Relaxed structures from a DFT study of Zn on Au's site at the intrinsic stacking fault on (111) in Au (Fm-3m)

They can include metastable forms, forms that only their symmetry keeps from distorting, and reference structures, such as a clean host or a free molecule. Many lattices were held, and may come from another functional. Learned potentials proposed many of the starting structures, and made any amorphous part.

A periodic cell with the fault and a point defect at one site (131 Au and 1 Zn atoms), relaxed in r2SCAN:
132
Lattice="8.7537 -5.054 0 0 10.108 0 0 0 26.2549" pbc="T T T"
Au 5.837 -3.37 2.366
Au 1.459 -0.842 2.37
Au 4.376 -0.842 2.366
Au 7.296 -0.843 2.366
Au 0 1.684 2.37
Au 2.918 1.684 2.37
Au 5.834 1.684 2.366
Au 1.459 4.211 2.366
Au 4.375 4.211 2.366
Au 7.295 4.212 2.366
Au 0 6.74 2.366
Au 2.918 6.74 2.366
Au 5.836 -1.685 4.749
Au 7.295 0.842 4.747
Au 5.836 3.369 4.749
Au 1.459 5.896 4.749
Au 4.377 5.896 4.747
Au 7.297 -4.212 4.756
Au 2.917 -1.683 4.756
Au 1.459 0.842 4.758
Au 4.375 0.842 4.756
Au 0.001 3.368 4.756
Au 2.917 3.368 4.756
Au 0.001 8.425 4.756
Au 4.377 -2.528 7.131
Au 7.299 -2.529 7.142
Au 5.837 0 7.131
Au 4.373 2.525 7.142
Au 7.295 2.526 7.131
Au -0.001 5.055 7.131
Au 2.918 5.055 7.131
Au 5.835 5.054 7.131
Au 1.459 7.586 7.142
Au 0.003 0.002 7.151
Au 2.915 0.002 7.151
Au 1.459 2.523 7.151
Au 4.39 -0.85 9.511
Au 7.302 -0.846 9.517
Au 5.829 1.68 9.517
Au 8.753 1.693 9.517
Au 1.459 4.226 9.511
Au 4.369 4.208 9.517
Au 7.282 4.204 9.511
Au 2.919 6.747 9.517
Au 5.842 6.734 9.517
Au 1.459 -0.818 9.559
Au 0.021 1.672 9.559
Au 2.897 1.672 9.559
Au 7.337 -4.221 11.904
Au 5.845 -1.69 11.903
Au 2.905 -1.643 11.904
Zn 1.459 0.842 11.913
Au 4.334 0.833 11.904
Au 7.295 0.842 11.9
Au 0.03 3.337 11.904
Au 2.888 3.337 11.904
Au 5.826 3.364 11.903
Au 1.459 5.907 11.903
Au 4.377 5.896 11.9
Au 0.013 8.465 11.904
Au 1.459 -0.822 14.262
Au 4.387 -0.848 14.312
Au 7.3 -0.844 14.299
Au 0.017 1.675 14.262
Au 2.901 1.675 14.262
Au 5.832 1.681 14.299
Au 8.752 1.69 14.299
Au 1.459 4.223 14.312
Au 4.371 4.21 14.299
Au 7.285 4.206 14.312
Au 2.919 6.744 14.299
Au 5.84 6.735 14.299
Au 7.299 -4.21 16.689
Au 2.914 -1.682 16.689
Au 5.839 -1.686 16.696
Au 1.459 0.842 16.68
Au 4.373 0.844 16.689
Au 7.295 0.842 16.693
Au 0 3.365 16.689
Au 2.917 3.365 16.689
Au 5.833 3.368 16.696
Au 1.459 5.9 16.696
Au 4.377 5.896 16.693
Au 0.004 8.426 16.689
Au 4.377 -2.527 19.077
Au 7.296 -2.528 19.075
Au 0.001 0 19.073
Au 2.917 0 19.073
Au 5.836 0 19.077
Au 1.459 2.526 19.073
Au 4.375 2.526 19.075
Au 7.294 2.527 19.077
Au 0 5.054 19.077
Au 2.918 5.054 19.077
Au 5.836 5.054 19.077
Au 1.459 7.583 19.075
Au 5.837 -3.37 21.461
Au 1.459 -0.842 21.461
Au 4.377 -0.842 21.46
Au 7.296 -0.843 21.461
Au 0 1.684 21.461
Au 2.918 1.684 21.461
Au 5.835 1.684 21.461
Au 1.459 4.211 21.46
Au 4.376 4.211 21.461
Au 7.295 4.212 21.46
Au 0 6.74 21.461
Au 2.918 6.74 21.461
Au 7.295 -4.212 23.848
Au 2.919 -1.684 23.848
Au 5.836 -1.685 23.847
Au 1.459 0.842 23.846
Au 4.377 0.842 23.848
Au 7.295 0.842 23.847
Au 0.001 3.37 23.848
Au 2.917 3.37 23.848
Au 5.835 3.369 23.847
Au 1.459 5.897 23.847
Au 4.377 5.896 23.847
Au -0.001 8.424 23.848
Au 4.377 -2.527 26.235
Au 7.295 -2.527 26.234
Au 0.001 0.001 26.236
Au 2.917 0.001 26.236
Au 5.836 0 26.235
Au 1.459 2.526 26.236
Au 4.376 2.527 26.234
Au 7.295 2.527 26.235
Au 0 5.054 26.235
Au 2.918 5.054 26.235
Au 5.836 5.054 26.235
Au 1.459 7.582 26.234

A periodic cell with the fault and a point defect at one site (131 Au and 1 Zn atoms), relaxed in r2SCAN:
132
Lattice="8.7537 -5.054 0 0 10.108 0 0 0 26.2549" pbc="T T T"
Au 5.836 -3.369 2.363
Au 1.459 -0.842 2.367
Au 4.377 -0.842 2.367
Au 7.294 -0.842 2.363
Au 0 1.685 2.367
Au 2.918 1.685 2.366
Au 5.835 1.685 2.367
Au 1.459 4.211 2.367
Au 4.377 4.211 2.367
Au 7.296 4.212 2.363
Au 0 6.739 2.363
Au 2.918 6.737 2.363
Au 7.295 -4.211 4.749
Au 5.836 -1.685 4.749
Au 7.295 0.843 4.749
Au 1.458 5.896 4.749
Au 4.377 5.896 4.749
Au 0 8.423 4.749
Au 2.918 -1.683 4.752
Au 1.462 0.844 4.755
Au 4.374 0.844 4.755
Au 0.002 3.368 4.752
Au 2.918 3.366 4.755
Au 5.834 3.368 4.752
Au 4.376 -2.522 7.135
Au 7.3 -2.529 7.135
Au 5.84 -0.002 7.127
Au 7.29 2.525 7.135
Au 0.004 5.05 7.135
Au 2.918 5.059 7.127
Au 5.832 5.05 7.135
Au 8.75 5.052 7.127
Au 1.46 7.586 7.135
Au 2.918 0.024 7.165
Au 1.48 2.515 7.165
Au 4.356 2.515 7.165
Au 5.836 -3.369 9.509
Au 1.479 -0.807 9.51
Au 4.357 -0.807 9.51
Au 7.295 -0.843 9.51
Au 0.041 1.685 9.51
Zn 2.918 1.685 9.516
Au 5.795 1.685 9.51
Au 1.479 4.176 9.51
Au 4.356 4.176 9.51
Au 7.294 4.211 9.51
Au 0 6.739 9.509
Au 2.918 6.739 9.51
Au 7.299 -4.21 11.894
Au 5.832 -1.682 11.894
Au 8.751 -1.683 11.905
Au 7.291 0.844 11.894
Au 1.477 0.853 11.867
Au 4.359 0.853 11.867
Au 2.918 3.349 11.867
Au 5.838 3.371 11.905
Au 1.46 5.892 11.894
Au 4.376 5.892 11.894
Au 0.003 8.426 11.894
Au 2.918 8.42 11.905
Au 5.836 -3.369 14.302
Au 1.459 -0.84 14.302
Au 4.376 -0.84 14.302
Au 7.292 -0.841 14.304
Au 0.002 1.684 14.302
Au 2.918 1.685 14.298
Au 5.834 1.684 14.302
Au 1.46 4.21 14.302
Au 4.376 4.21 14.302
Au 7.297 4.213 14.304
Au 0 6.739 14.302
Au 2.918 6.736 14.304
Au 7.295 -4.211 16.698
Au 2.918 -1.685 16.698
Au 5.836 -1.685 16.698
Au 1.459 0.843 16.697
Au 4.377 0.843 16.697
Au 7.295 0.843 16.698
Au 0 3.37 16.698
Au 2.918 3.369 16.697
Au 5.836 3.37 16.698
Au 1.459 5.896 16.698
Au 4.377 5.896 16.698
Au 0 8.423 16.698
Au 4.377 -2.527 19.082
Au 7.295 -2.527 19.082
Au 0 0 19.081
Au 2.918 0 19.081
Au 5.836 0 19.081
Au 1.459 2.527 19.081
Au 4.377 2.527 19.081
Au 7.294 2.527 19.082
Au 0 5.054 19.082
Au 2.918 5.054 19.081
Au 5.835 5.054 19.082
Au 1.459 7.581 19.082
Au 5.836 -3.369 21.466
Au 1.459 -0.842 21.466
Au 4.377 -0.842 21.466
Au 7.295 -0.842 21.466
Au 0 1.684 21.466
Au 2.918 1.685 21.464
Au 5.836 1.684 21.466
Au 1.459 4.212 21.466
Au 4.376 4.212 21.466
Au 7.295 4.212 21.466
Au 0 6.739 21.466
Au 2.918 6.739 21.466
Au 2.918 -1.684 23.85
Au 0 3.369 23.85
Au 5.836 3.369 23.85
Au 7.295 -4.212 23.851
Au 5.836 -1.685 23.851
Au 1.46 0.843 23.851
Au 4.376 0.843 23.851
Au 7.295 0.842 23.851
Au 2.918 3.369 23.851
Au 1.459 5.896 23.851
Au 4.377 5.896 23.851
Au 0 8.423 23.851
Au 4.376 -2.526 26.235
Au 7.296 -2.527 26.235
Au 0.001 0 26.235
Au 2.918 0 26.237
Au 5.835 0 26.235
Au 1.459 2.527 26.237
Au 4.377 2.527 26.237
Au 7.294 2.527 26.235
Au 0 5.053 26.235
Au 2.918 5.053 26.235
Au 5.836 5.053 26.235
Au 1.459 7.582 26.235

A periodic cell with the fault and a point defect at one site (131 Au and 1 Zn atoms), relaxed in r2SCAN:
132
Lattice="8.7537 -5.054 0 0 10.108 0 0 0 26.2549" pbc="T T T"
Au 5.838 -3.37 2.369
Au 1.456 -0.841 2.372
Au 4.377 -0.842 2.365
Au 7.294 -0.842 2.365
Au 0 1.682 2.372
Au 2.916 1.684 2.369
Au 5.836 1.684 2.365
Au 1.46 4.212 2.365
Au 4.377 4.212 2.365
Au 7.298 4.213 2.372
Au 0 6.741 2.369
Au 2.918 6.738 2.365
Au 2.922 -1.687 4.744
Au 0 3.374 4.744
Au 5.832 3.367 4.744
Au 7.316 -4.224 4.781
Au 5.84 -1.688 4.752
Au 1.438 0.83 4.781
Au 4.372 0.841 4.752
Au 7.296 0.848 4.752
Au 2.914 3.366 4.752
Au 1.458 5.902 4.752
Au 4.382 5.895 4.752
Au 0 8.448 4.781
Au 7.315 -2.562 7.128
Au 4.377 -2.527 7.127
Zn 0 0 7.133
Au 2.877 0 7.128
Au 5.836 0 7.127
Au 1.439 2.492 7.128
Au 4.377 2.527 7.127
Au 7.315 2.562 7.128
Au 0 5.054 7.127
Au 2.918 5.054 7.127
Au 5.877 5.054 7.128
Au 1.439 7.616 7.128
Au 5.832 -3.367 9.511
Au 1.439 -0.831 9.475
Au 4.372 -0.841 9.502
Au 7.296 -0.847 9.502
Au 0 1.661 9.475
Au 2.922 1.687 9.511
Au 5.84 1.688 9.502
Au 1.458 4.207 9.502
Au 4.382 4.213 9.502
Au 7.315 4.223 9.475
Au 0 6.734 9.511
Au 2.914 6.742 9.502
Au 7.298 -4.213 11.892
Au 2.917 -1.684 11.896
Au 5.837 -1.684 11.899
Au 1.456 0.841 11.892
Au 4.377 0.841 11.899
Au 7.294 0.843 11.899
Au 0 3.368 11.896
Au 2.917 3.37 11.899
Au 5.837 3.37 11.896
Au 1.46 5.897 11.899
Au 4.377 5.895 11.899
Au 0 8.427 11.892
Au 5.836 -3.37 14.304
Au 1.459 -0.843 14.304
Au 4.377 -0.842 14.306
Au 7.294 -0.842 14.306
Au 0 1.685 14.304
Au 2.917 1.684 14.304
Au 5.836 1.684 14.306
Au 1.459 4.212 14.306
Au 4.377 4.212 14.306
Au 7.294 4.211 14.304
Au 0 6.739 14.304
Au 2.918 6.738 14.306
Au 7.295 -4.212 16.699
Au 2.918 -1.685 16.698
Au 5.836 -1.685 16.7
Au 1.459 0.842 16.699
Au 4.376 0.842 16.7
Au 7.295 0.843 16.7
Au 0 3.369 16.698
Au 2.918 3.369 16.7
Au 5.836 3.369 16.698
Au 1.459 5.897 16.7
Au 4.377 5.896 16.7
Au 0 8.423 16.699
Au 4.377 -2.527 19.083
Au 7.295 -2.527 19.083
Au 0 0 19.081
Au 2.918 -0.001 19.083
Au 5.836 0 19.083
Au 1.458 2.527 19.083
Au 4.377 2.527 19.083
Au 7.294 2.527 19.083
Au 0 5.054 19.083
Au 2.918 5.054 19.083
Au 5.836 5.053 19.083
Au 1.459 7.581 19.083
Au 5.836 -3.369 21.466
Au 1.458 -0.842 21.468
Au 4.377 -0.842 21.468
Au 7.295 -0.842 21.468
Au 0 1.684 21.468
Au 2.918 1.685 21.466
Au 5.836 1.685 21.468
Au 1.459 4.212 21.468
Au 4.377 4.212 21.468
Au 7.296 4.212 21.468
Au 0 6.739 21.466
Au 2.918 6.739 21.468
Au 7.295 -4.212 23.853
Au 2.917 -1.684 23.851
Au 5.836 -1.685 23.852
Au 1.459 0.842 23.853
Au 4.376 0.842 23.852
Au 7.295 0.843 23.852
Au 0 3.368 23.851
Au 2.918 3.369 23.852
Au 5.837 3.37 23.851
Au 1.459 5.897 23.852
Au 4.378 5.896 23.852
Au 0 8.423 23.853
Au 4.376 -2.526 26.235
Au 7.295 -2.527 26.238
Au 0 0 26.237
Au 2.918 0 26.238
Au 5.836 0 26.235
Au 1.459 2.527 26.238
Au 4.378 2.528 26.235
Au 7.295 2.527 26.238
Au 0 5.052 26.235
Au 2.918 5.054 26.235
Au 5.836 5.054 26.238
Au 1.459 7.581 26.238

A periodic cell with the fault and a point defect at one site (131 Au and 1 Zn atoms), relaxed in r2SCAN:
132
Lattice="8.7537 -5.054 0 0 10.108 0 0 0 26.2549" pbc="T T T"
Au 2.918 0.024 0.013
Au 1.48 2.515 0.013
Au 4.356 2.515 0.013
Au 5.836 -3.369 2.362
Au 1.48 -0.807 2.361
Au 4.356 -0.807 2.361
Au 7.295 -0.842 2.362
Au 0.041 1.685 2.361
Zn 2.918 1.685 2.36
Au 5.795 1.685 2.361
Au 1.48 4.176 2.361
Au 4.356 4.176 2.361
Au 7.295 4.212 2.362
Au 0 6.739 2.362
Au 2.918 6.739 2.362
Au 7.302 -4.208 4.736
Au 5.829 -1.68 4.736
Au 8.744 -1.679 4.749
Au 7.288 0.846 4.736
Au 1.48 0.854 4.709
Au 4.356 0.854 4.709
Au 2.918 3.345 4.709
Au 5.845 3.375 4.749
Au 1.459 5.888 4.736
Au 4.377 5.888 4.736
Au 0.007 8.428 4.736
Au 2.918 8.412 4.749
Au 4.378 -2.528 7.126
Au 7.294 -2.528 7.126
Au 0.002 0.001 7.12
Au 2.918 0.003 7.117
Au 5.834 0.001 7.12
Au 1.462 2.525 7.117
Au 4.374 2.525 7.117
Au 7.296 2.526 7.126
Au 0 5.055 7.126
Au 2.918 5.052 7.12
Au 5.836 5.055 7.126
Au 1.458 7.58 7.126
Au 5.836 -3.369 9.511
Au 1.459 -0.842 9.505
Au 4.377 -0.842 9.505
Au 7.297 -0.843 9.51
Au 0 1.684 9.505
Au 2.918 1.685 9.506
Au 5.835 1.684 9.505
Au 1.46 4.211 9.505
Au 4.376 4.211 9.505
Au 7.293 4.211 9.51
Au 0 6.739 9.511
Au 2.918 6.741 9.51
Au 7.296 -4.211 11.902
Au 2.918 -1.683 11.903
Au 5.835 -1.684 11.902
Au 1.459 0.842 11.899
Au 4.377 0.842 11.899
Au 7.293 0.843 11.902
Au 0.001 3.369 11.903
Au 2.918 3.37 11.899
Au 5.835 3.369 11.903
Au 1.459 5.895 11.902
Au 4.377 5.895 11.902
Au 0.001 8.424 11.902
Au 5.836 -3.369 14.308
Au 1.458 -0.842 14.309
Au 4.378 -0.842 14.309
Au 7.296 -0.843 14.309
Au 0 1.683 14.309
Au 2.918 1.685 14.305
Au 5.836 1.683 14.309
Au 1.46 4.212 14.309
Au 4.376 4.212 14.309
Au 7.293 4.211 14.309
Au 0 6.739 14.308
Au 2.918 6.74 14.309
Au 7.295 -4.212 16.703
Au 2.918 -1.684 16.701
Au 5.836 -1.685 16.703
Au 1.46 0.843 16.703
Au 4.376 0.843 16.703
Au 7.295 0.842 16.703
Au 0 3.369 16.701
Au 2.918 3.368 16.703
Au 5.835 3.369 16.701
Au 1.459 5.896 16.703
Au 4.377 5.896 16.703
Au 0 8.423 16.703
Au 4.376 -2.526 19.085
Au 7.296 -2.527 19.085
Au 0.001 0.001 19.085
Au 2.918 0 19.088
Au 5.835 0.001 19.085
Au 1.459 2.527 19.088
Au 4.377 2.527 19.088
Au 7.294 2.527 19.085
Au 0.001 5.053 19.085
Au 2.918 5.053 19.085
Au 5.835 5.053 19.085
Au 1.459 7.582 19.085
Au 5.836 -3.369 21.466
Au 1.46 -0.842 21.472
Au 4.376 -0.842 21.472
Au 7.293 -0.841 21.467
Au 0.001 1.685 21.472
Au 2.918 1.685 21.471
Au 5.835 1.685 21.472
Au 1.459 4.211 21.472
Au 4.377 4.211 21.472
Au 7.297 4.213 21.467
Au 0 6.739 21.466
Au 2.918 6.736 21.467
Au 7.294 -4.211 23.851
Au 2.918 -1.683 23.857
Au 5.836 -1.686 23.851
Au 1.462 0.844 23.86
Au 4.374 0.844 23.86
Au 7.296 0.843 23.851
Au 0.002 3.368 23.857
Au 2.918 3.366 23.86
Au 5.834 3.368 23.857
Au 1.457 5.897 23.851
Au 4.378 5.897 23.851
Au 0 8.422 23.851
Au 4.377 -2.519 26.241
Au 7.302 -2.531 26.241
Au 5.845 -0.005 26.228
Au 7.288 2.523 26.241
Au 0.007 5.05 26.241
Au 5.829 5.05 26.241
Au 8.744 5.049 26.228
Au 2.918 5.065 26.228
Au 1.459 7.589 26.241

A periodic cell with the fault and a point defect at one site (131 Au and 1 Zn atoms), relaxed in r2SCAN:
132
Lattice="8.7537 -5.054 0 0 10.108 0 0 0 26.2549" pbc="T T T"
Au 1.438 -0.83 2.326
Au 0 1.66 2.326
Au 7.316 4.224 2.326
Au 5.826 -3.364 2.367
Au 7.295 -0.851 2.353
Au 4.37 -0.838 2.353
Au 2.928 1.69 2.367
Au 5.843 1.689 2.353
Au 1.459 4.203 2.353
Au 4.384 4.216 2.353
Au 0 6.727 2.367
Au 2.911 6.743 2.353
Au 7.298 -4.213 4.734
Au 2.916 -1.684 4.737
Au 5.836 -1.683 4.743
Au 1.456 0.841 4.734
Au 4.378 0.841 4.743
Au 7.293 0.842 4.743
Au 0 3.367 4.737
Au 2.918 3.371 4.743
Au 5.838 3.37 4.737
Au 1.46 5.896 4.743
Au 4.376 5.895 4.743
Au 0 8.427 4.734
Au 4.379 -2.528 7.127
Au 7.296 -2.527 7.122
Au 0 0 7.123
Au 2.917 -0.001 7.122
Au 5.836 0 7.128
Au 1.458 2.527 7.122
Au 4.375 2.526 7.127
Au 7.295 2.528 7.122
Au 0 5.056 7.127
Au 2.918 5.054 7.128
Au 5.836 5.053 7.122
Au 1.459 7.582 7.122
Au 5.837 -3.37 9.509
Au 1.459 -0.842 9.506
Au 4.376 -0.842 9.509
Au 7.295 -0.843 9.509
Au 0 1.685 9.506
Au 2.917 1.684 9.509
Au 5.836 1.686 9.509
Au 1.458 4.211 9.509
Au 4.378 4.212 9.509
Au 7.294 4.211 9.506
Au 0 6.74 9.509
Au 2.917 6.74 9.509
Au 7.296 -4.212 11.901
Au 2.917 -1.684 11.904
Au 5.836 -1.684 11.902
Au 1.458 0.842 11.901
Au 4.377 0.842 11.902
Au 7.295 0.842 11.902
Au 0 3.368 11.904
Au 2.918 3.37 11.902
Au 5.837 3.37 11.904
Au 1.459 5.896 11.902
Au 4.377 5.896 11.902
Au 0 8.424 11.901
Au 5.837 -3.37 14.308
Au 1.458 -0.842 14.31
Au 4.377 -0.842 14.31
Au 7.295 -0.842 14.31
Au 0 1.684 14.31
Au 2.917 1.684 14.308
Au 5.836 1.684 14.31
Au 1.459 4.212 14.31
Au 4.377 4.212 14.31
Au 7.296 4.212 14.31
Au 0 6.74 14.308
Au 2.918 6.738 14.31
Au 7.294 -4.211 16.706
Au 2.917 -1.684 16.702
Au 5.836 -1.686 16.703
Au 1.459 0.842 16.706
Au 4.376 0.842 16.703
Au 7.295 0.843 16.703
Au 0 3.368 16.702
Au 2.917 3.368 16.703
Au 5.837 3.37 16.702
Au 1.458 5.897 16.703
Au 4.378 5.896 16.703
Au 0 8.423 16.706
Au 4.375 -2.526 19.085
Au 7.295 -2.528 19.089
Au 0 0 19.088
Au 2.917 0.001 19.089
Au 5.836 0 19.084
Au 1.459 2.526 19.089
Au 4.379 2.528 19.085
Au 7.296 2.527 19.089
Au 0 5.052 19.085
Au 2.918 5.054 19.084
Au 5.836 5.055 19.089
Au 1.458 7.581 19.089
Au 5.838 -3.37 21.475
Au 1.456 -0.841 21.478
Au 4.378 -0.841 21.469
Au 7.293 -0.842 21.469
Au 0 1.681 21.478
Au 2.916 1.684 21.475
Au 5.836 1.683 21.469
Au 1.46 4.212 21.469
Au 4.376 4.213 21.469
Au 7.298 4.213 21.478
Au 0 6.741 21.475
Au 2.918 6.737 21.469
Au 2.928 -1.69 23.845
Au 0 3.38 23.845
Au 5.826 3.364 23.845
Au 7.316 -4.224 23.886
Au 5.843 -1.689 23.859
Au 1.438 0.83 23.886
Au 4.37 0.838 23.859
Au 7.295 0.851 23.859
Au 2.911 3.365 23.859
Au 1.459 5.905 23.859
Au 4.384 5.892 23.859
Au 0 8.448 23.886
Au 7.316 -2.563 26.233
Au 4.377 -2.527 26.233
Zn 0 0 26.233
Au 2.876 0 26.233
Au 5.836 0 26.233
Au 1.438 2.491 26.233
Au 4.377 2.527 26.233
Au 7.316 2.563 26.233
Au 0 5.054 26.233
Au 2.918 5.054 26.233
Au 5.877 5.054 26.233
Au 1.438 7.617 26.233
